Relaxed surfaces of Mo3N20 (I41/amd)

Miller indices refer to the conventional cell with roughly a = 12.4 Å, c = 17.6 Å. A slab's termination, or an adsorbate's site, needn't be the most stable one. Unless it was free, the lattice is the bulk crystal's, which may come from another functional.

A (101) slab (12 Mo and 80 N atoms), relaxed in r2SCAN with the first 46 atoms held:
92
Lattice="12.3425 0 0 6.1713 10.6101 0 0 0 32.7579" pbc="T T F"
Mo 3.086 5.186 11.654
N 13.972 9.227 11.807
N 16.885 9.227 11.807
N 7.031 3.575 12.292
N 11.482 3.575 12.292
N 13.218 9.488 12.573
N 17.639 9.488 12.573
N 7.503 3.671 13.288
N 11.011 3.671 13.288
N 3.086 5.17 13.508
N 5.296 2.847 15.411
N 13.218 2.847 15.411
N 4.542 3.655 15.41
N 13.972 3.655 15.41
Mo 3.086 5.147 15.419
N 4.542 6.638 15.428
N 13.972 6.638 15.428
N 5.296 7.447 15.427
N 13.218 7.447 15.427
N 3.086 5.123 17.33
N 7.503 6.622 17.55
N 11.011 6.622 17.55
N 0.875 0.806 18.265
N 5.296 0.806 18.265
N 7.031 6.718 18.546
N 11.482 6.718 18.546
N 1.629 1.067 19.031
N 4.542 1.067 19.031
Mo 3.086 5.107 19.184
N 13.674 9.674 19.732
N 17.182 9.674 19.732
N 3.086 3.358 19.799
N 4.603 5.974 19.804
N 13.911 5.974 19.804
N 5.311 8.701 19.963
N 13.203 8.701 19.963
Mo 3.086 1.557 20.439
Mo 6.171 6.862 20.439
Mo 12.343 6.862 20.439
N 7.031 5.024 20.915
N 11.482 5.024 20.915
N 7.503 4.051 21.146
N 11.011 4.051 21.146
N 7.739 7.751 21.074
N 10.774 7.751 21.074
N 9.257 10.367 21.079
N 9.257 1.666 7.429
N 4.931 3.424 7.42
N 13.583 3.424 7.42
N 5.298 7.974 8.205
N 13.216 7.974 8.205
N 5.356 3.441 8.436
N 13.158 3.441 8.436
N 13.963 8.236 8.972
N 16.893 8.236 8.972
Mo 9.257 1.684 9.108
N 7.694 2.624 9.712
N 10.819 2.624 9.712
N 7.52 6.326 9.818
N 10.994 6.326 9.818
N 15.428 10.479 9.75
N 7.055 5.339 9.991
N 11.459 5.339 9.991
Mo 6.192 3.477 10.373
Mo 12.322 3.477 10.373
Mo 15.428 8.742 10.394
N 5.31 1.621 10.761
N 13.204 1.621 10.761
N 1.334 0.641 10.948
N 4.837 0.641 10.948
N 4.595 4.341 11.02
N 13.919 4.341 11.02
N 15.428 6.928 11.033
Mo 9.257 8.62 21.676
N 1.635 2.037 21.856
N 4.536 2.037 21.856
N 5.342 6.985 22.344
N 13.171 6.985 22.344
N 5.285 2.286 22.63
N 13.228 2.286 22.63
N 4.905 7.051 23.358
N 13.609 7.051 23.358
N 9.257 8.627 23.515
Mo 9.257 8.708 25.349
N 7.818 10.157 25.452
N 10.696 10.157 25.452
N 0.871 0.336 25.589
N 5.3 0.336 25.589
N 7.818 7.278 25.592
N 10.696 7.278 25.592
N 7.041 6.509 25.813
N 11.472 6.509 25.813

A (101) slab (12 Mo and 80 N atoms), relaxed in r2SCAN with the first 52 atoms held:
92
Lattice="12.3425 0 0 6.1713 10.6101 0 0 0 34.4398" pbc="T T F"
N 13.972 9.227 11.587
N 16.885 9.227 11.587
N 7.031 3.575 12.072
N 11.482 3.575 12.072
N 13.218 9.488 12.353
N 17.639 9.488 12.353
N 7.503 3.671 13.068
N 11.011 3.671 13.068
N 3.086 5.17 13.288
N 5.296 2.847 15.191
N 13.218 2.847 15.191
N 4.542 3.655 15.19
N 13.972 3.655 15.19
Mo 3.086 5.147 15.199
N 4.542 6.638 15.208
N 13.972 6.638 15.208
N 5.296 7.447 15.207
N 13.218 7.447 15.207
N 3.086 5.123 17.11
N 7.503 6.622 17.33
N 11.011 6.622 17.33
N 0.875 0.806 18.045
N 5.296 0.806 18.045
N 7.031 6.718 18.325
N 11.482 6.718 18.325
N 1.629 1.067 18.81
N 4.542 1.067 18.81
Mo 3.086 5.107 18.964
N 13.674 9.674 19.512
N 17.182 9.674 19.512
N 3.086 3.358 19.579
N 4.603 5.974 19.583
N 13.911 5.974 19.583
N 5.311 8.701 19.743
N 13.203 8.701 19.743
Mo 3.086 1.557 20.219
Mo 6.171 6.862 20.219
Mo 12.343 6.862 20.219
N 7.031 5.024 20.695
N 11.482 5.024 20.695
N 7.503 4.051 20.926
N 11.011 4.051 20.926
N 7.739 7.751 20.854
N 10.774 7.751 20.854
N 9.257 10.367 20.859
Mo 9.257 8.618 21.474
N 1.629 2.048 21.627
N 4.542 2.048 21.627
N 5.311 7.006 22.112
N 13.203 7.006 22.112
N 5.296 2.309 22.393
N 13.218 2.309 22.393
N 4.938 3.325 7.256
N 13.576 3.325 7.256
N 5.267 8.004 7.983
N 13.246 8.004 7.983
N 5.38 3.362 8.272
N 13.134 3.362 8.272
N 13.992 8.27 8.758
N 16.864 8.27 8.758
Mo 9.257 1.681 8.985
N 7.513 6.272 9.498
N 11.001 6.272 9.498
N 9.257 0.003 9.639
N 7.802 2.525 9.634
N 10.711 2.525 9.634
N 7.05 5.292 9.721
N 11.464 5.292 9.721
Mo 6.185 3.455 10.173
Mo 12.329 3.455 10.173
Mo 15.428 8.744 10.173
N 5.316 1.613 10.631
N 13.197 1.613 10.631
N 4.607 4.333 10.813
N 13.907 4.333 10.813
N 15.428 6.941 10.818
N 1.324 0.638 10.857
N 4.847 0.638 10.857
Mo 3.086 5.192 11.416
N 4.84 7.112 23.106
N 13.673 7.112 23.106
N 9.257 8.591 23.249
N 7.079 6.022 25.032
N 11.435 6.022 25.032
N 7.801 6.845 25.166
N 10.713 6.845 25.166
N 0.802 0.019 25.384
N 5.369 0.019 25.384
Mo 9.257 8.356 25.393
N 7.756 9.854 25.402
N 10.758 9.854 25.402
N 9.257 8.233 27.084

A (100) slab (12 Mo and 80 N atoms), relaxed in r2SCAN with the first 36 atoms held:
92
Lattice="12.3425 0 0 0 17.2615 0 0 0 27.3786" pbc="T T F"
N 1.331 1.876 11.711
N 4.84 1.876 11.711
N 7.8 5.534 11.726
N 10.713 5.534 11.726
N 1.629 11.728 11.726
N 4.542 11.728 11.726
N 7.503 15.386 11.711
N 11.011 15.386 11.711
Mo 9.257 4.315 12.586
Mo 3.086 12.946 12.586
N 7.8 3.097 13.446
N 10.713 3.097 13.446
N 1.629 14.165 13.446
N 4.542 14.165 13.446
N 1.331 6.755 13.461
N 4.84 6.755 13.461
N 7.503 10.506 13.461
N 11.011 10.506 13.461
N 7.046 2.44 13.917
N 11.467 2.44 13.917
N 0.875 14.822 13.917
N 5.296 14.822 13.917
N 9.257 5.408 14.154
N 0.86 7.412 14.215
N 5.311 7.412 14.215
N 7.031 9.849 14.215
N 11.482 9.849 14.215
N 3.086 11.854 14.154
Mo 9.257 6.473 15.672
N 7.739 7.538 15.672
N 10.774 7.538 15.672
Mo 0 8.631 15.672
Mo 6.171 8.631 15.672
N 1.568 9.723 15.672
N 4.603 9.723 15.672
Mo 3.086 10.788 15.672
N 1.287 1.843 7.17
N 4.884 1.843 7.17
N 7.458 15.419 7.17
N 11.056 15.419 7.17
N 0.861 1.208 7.962
N 5.31 1.208 7.962
N 7.032 16.054 7.962
N 11.481 16.054 7.962
N 9.257 3.205 8.149
N 3.086 14.056 8.149
N 7.674 1.103 9.416
N 10.84 1.103 9.416
N 1.502 16.158 9.416
N 4.669 16.158 9.416
Mo 0 0 9.471
Mo 6.171 0 9.471
Mo 9.257 2.177 9.474
Mo 3.086 15.084 9.474
N 0.869 1.225 10.947
N 5.302 1.225 10.947
N 7.041 16.036 10.947
N 11.473 16.036 10.947
N 9.257 3.289 11.049
N 3.086 13.973 11.049
N 7.052 6.186 11.246
N 11.462 6.186 11.246
N 0.88 11.076 11.246
N 5.291 11.076 11.246
N 9.257 5.458 17.189
N 0.828 7.424 17.156
N 5.343 7.424 17.156
N 6.999 9.837 17.156
N 11.514 9.837 17.156
N 3.086 11.803 17.189
N 7.04 2.347 17.37
N 11.473 2.347 17.37
N 0.869 14.914 17.37
N 5.302 14.914 17.37
N 7.821 3.045 17.757
N 10.693 3.045 17.757
N 1.65 14.217 17.757
N 4.522 14.217 17.757
N 1.258 6.786 17.95
N 4.913 6.786 17.95
N 7.43 10.475 17.95
N 11.084 10.475 17.95
Mo 9.257 4.237 18.577
Mo 3.086 13.024 18.577
N 7.813 5.22 19.636
N 10.701 5.22 19.636
N 1.641 12.041 19.636
N 4.53 12.041 19.636
N 7.028 5.694 20.271
N 11.486 5.694 20.271
N 0.857 11.567 20.271
N 5.314 11.567 20.271

A (112) slab (12 Mo and 80 N atoms), relaxed in r2SCAN with the first 42 atoms held:
92
Lattice="12.2743 0 0 0 17.4549 0 0 0 28.6503" pbc="T T F"
N 4.253 6.868 11.682
N 10.39 10.587 11.682
N 3.356 3.255 11.896
N 9.493 14.2 11.896
N 3.933 6.002 12.29
N 10.07 11.453 12.29
N 6.719 0.422 12.403
N 0.582 17.033 12.403
N 0.277 4.985 13.025
N 6.414 12.47 13.025
N 1.355 4.785 13.167
N 7.492 12.67 13.167
N 12.154 8.106 13.427
N 6.017 9.349 13.427
N 6.873 0.622 13.479
Mo 3.376 4.364 13.453
Mo 9.514 13.091 13.453
N 0.736 16.833 13.479
N 5.398 3.942 13.738
N 11.535 13.513 13.738
N 6.476 3.742 13.88
N 0.339 13.713 13.88
N 0.034 8.306 14.503
N 6.171 9.149 14.503
N 2.819 2.726 14.616
N 8.957 14.729 14.616
N 3.397 5.473 15.009
N 9.534 11.982 15.009
N 2.5 1.859 15.224
N 8.637 15.596 15.224
N 8.24 6.223 15.625
N 2.103 11.232 15.625
N 7.636 7.089 15.951
N 1.498 10.366 15.951
Mo 3.411 6.546 16.521
N 1.899 7.619 16.524
N 4.923 7.619 16.518
Mo 0.342 8.727 16.521
Mo 6.479 8.727 16.521
N 8.036 9.836 16.524
N 11.06 9.836 16.518
Mo 9.548 10.909 16.521
N 11.904 0.876 7.31
N 5.767 16.579 7.31
N 12.105 0.588 8.352
N 5.967 16.867 8.352
N 3.376 3.234 9.008
N 9.513 14.221 9.008
N 8.165 2.365 9.279
N 2.028 15.09 9.279
N 7.553 1.538 9.673
N 1.416 15.916 9.673
N 4.886 1.071 10.295
N 1.71 1.175 10.286
Mo 3.333 2.187 10.321
Mo 9.47 15.268 10.321
N 7.847 16.28 10.286
N 11.024 16.384 10.295
Mo 0.224 0.061 10.37
Mo 6.361 17.394 10.37
N 11.313 1.661 11.03
N 5.176 15.794 11.03
N 10.689 2.493 11.399
N 4.552 14.962 11.399
N 11.475 7.086 17.119
N 5.338 10.369 17.119
N 10.889 6.217 17.472
N 4.752 11.238 17.472
N 5.177 2.182 17.786
N 11.314 15.273 17.786
N 3.402 5.519 18.029
N 9.54 11.936 18.029
N 0.795 2.752 18.23
N 6.932 14.703 18.23
N 4.536 2.928 18.313
N 10.673 14.527 18.313
N 6.803 8.286 18.53
N 0.666 9.169 18.53
N 1.699 3.298 18.59
N 7.836 14.157 18.59
Mo 3.351 4.225 19.347
Mo 9.489 13.23 19.347
N 6.985 8.063 19.598
N 0.847 9.392 19.598
N 4.993 4.94 20.329
N 11.13 12.515 20.329
N 2.145 5.325 20.576
N 8.282 12.13 20.576
N 5.879 5.269 20.922
N 12.016 12.186 20.922
N 1.482 5.867 21.291
N 7.62 11.588 21.291

A (301) slab (18 Mo and 120 N atoms), relaxed in r2SCAN with the first 83 atoms held:
138
Lattice="12.3425 0 0 6.1713 26.6175 0 0 0 30.0314" pbc="T T F"
N 1.331 4.628 11.59
N 4.84 4.628 11.59
N 7.031 7.812 11.574
N 11.482 7.812 11.574
N 9.257 20.973 11.654
Mo 9.257 2.052 11.876
N 3.086 9.748 12.098
N 5.311 22.908 12.178
N 13.203 22.908 12.178
N 7.503 26.093 12.162
N 11.011 26.093 12.162
N 7.503 8.277 12.46
N 11.011 8.277 12.46
N 7.031 25.279 12.743
N 11.482 25.279 12.743
N 7.8 3.037 12.995
N 10.713 3.037 12.995
N 5.296 12.58 13.017
N 13.218 12.58 13.017
N 9.257 0.625 13.148
N 4.542 11.832 13.323
N 13.972 11.832 13.323
Mo 9.257 21.657 13.377
N 7.046 3.567 13.606
N 11.467 3.567 13.606
N 7.739 22.693 13.624
N 10.774 22.693 13.624
Mo 3.086 10.447 13.877
Mo 6.171 23.756 13.877
Mo 12.343 23.756 13.877
N 7.046 17.327 14.148
N 11.467 17.327 14.148
N 13.911 24.819 14.13
N 16.946 24.819 14.13
N 4.542 9.062 14.431
N 13.972 9.062 14.431
Mo 15.428 25.855 14.377
N 9.257 20.269 14.606
N 5.296 8.314 14.737
N 13.218 8.314 14.737
N 7.8 17.857 14.759
N 10.713 17.857 14.759
N 5.311 22.233 15.011
N 13.203 22.233 15.011
N 7.503 12.618 15.294
N 11.011 12.618 15.294
N 13.674 21.419 15.592
N 17.182 21.419 15.592
N 7.031 24.603 15.576
N 11.482 24.603 15.576
N 3.086 11.146 15.656
Mo 9.257 18.843 15.878
N 15.428 26.539 16.101
N 7.031 13.082 16.18
N 11.482 13.082 16.18
N 4.84 16.266 16.164
N 13.674 16.266 16.164
N 7.503 25.068 16.462
N 11.011 25.068 16.462
N 5.311 15.452 16.745
N 13.203 15.452 16.745
N 7.046 2.754 17.019
N 11.467 2.754 17.019
N 7.8 19.828 16.997
N 10.713 19.828 16.997
N 9.257 17.416 17.15
N 7.8 2.005 17.325
N 10.713 2.005 17.325
Mo 3.086 11.831 17.379
N 4.603 12.867 17.626
N 13.911 12.867 17.626
N 7.046 20.358 17.608
N 11.467 20.358 17.608
Mo 9.257 0.621 17.879
Mo 6.171 13.93 17.879
Mo 12.343 13.93 17.879
N 7.739 14.992 18.132
N 10.774 14.992 18.132
N 5.296 7.501 18.15
N 13.218 7.501 18.15
Mo 9.257 16.028 18.379
N 13.972 25.854 18.433
N 16.885 25.854 18.433
N 4.923 5.707 7.157
N 13.591 5.707 7.157
N 9.257 4.153 7.805
N 7.487 9.285 8.04
N 11.027 9.285 8.04
N 5.338 6.139 8.081
N 13.176 6.139 8.081
N 7.055 8.485 8.661
N 11.458 8.485 8.661
Mo 9.257 4.839 9.336
N 3.086 10.399 9.289
N 7.677 5.894 9.539
N 10.837 5.894 9.539
Mo 6.178 6.962 9.842
Mo 12.336 6.962 9.842
N 4.678 8.047 10.016
N 13.836 8.047 10.016
N 7.067 0.494 10.112
N 11.447 0.494 10.112
Mo 3.086 9.071 10.317
N 9.257 3.395 10.615
N 7.797 1.033 10.737
N 10.717 1.033 10.737
N 5.3 5.433 10.991
N 13.214 5.433 10.991
N 13.656 22.449 11.283
N 17.201 22.449 11.283
N 3.086 10.515 18.643
N 4.517 8.073 18.707
N 13.996 8.073 18.707
N 13.212 25.094 18.726
N 17.644 25.094 18.726
N 7.002 12.414 19.045
N 11.512 12.414 19.045
N 5.341 14.757 19.602
N 13.173 14.757 19.602
N 7.437 11.614 19.671
N 11.077 11.614 19.671
Mo 3.086 9.053 19.771
N 9.257 16.667 20.094
N 4.907 15.191 20.522
N 13.607 15.191 20.522
N 4.529 9.803 21.008
N 13.985 9.803 21.008
N 7.045 19.651 21.039
N 11.469 19.651 21.039
N 7.821 18.874 21.236
N 10.693 18.874 21.236
N 5.312 10.139 21.728
N 13.202 10.139 21.728
Mo 9.257 17.512 21.733
N 7.811 16.303 22.523
N 10.703 16.303 22.523
N 7.026 15.69 23.024
N 11.487 15.69 23.024
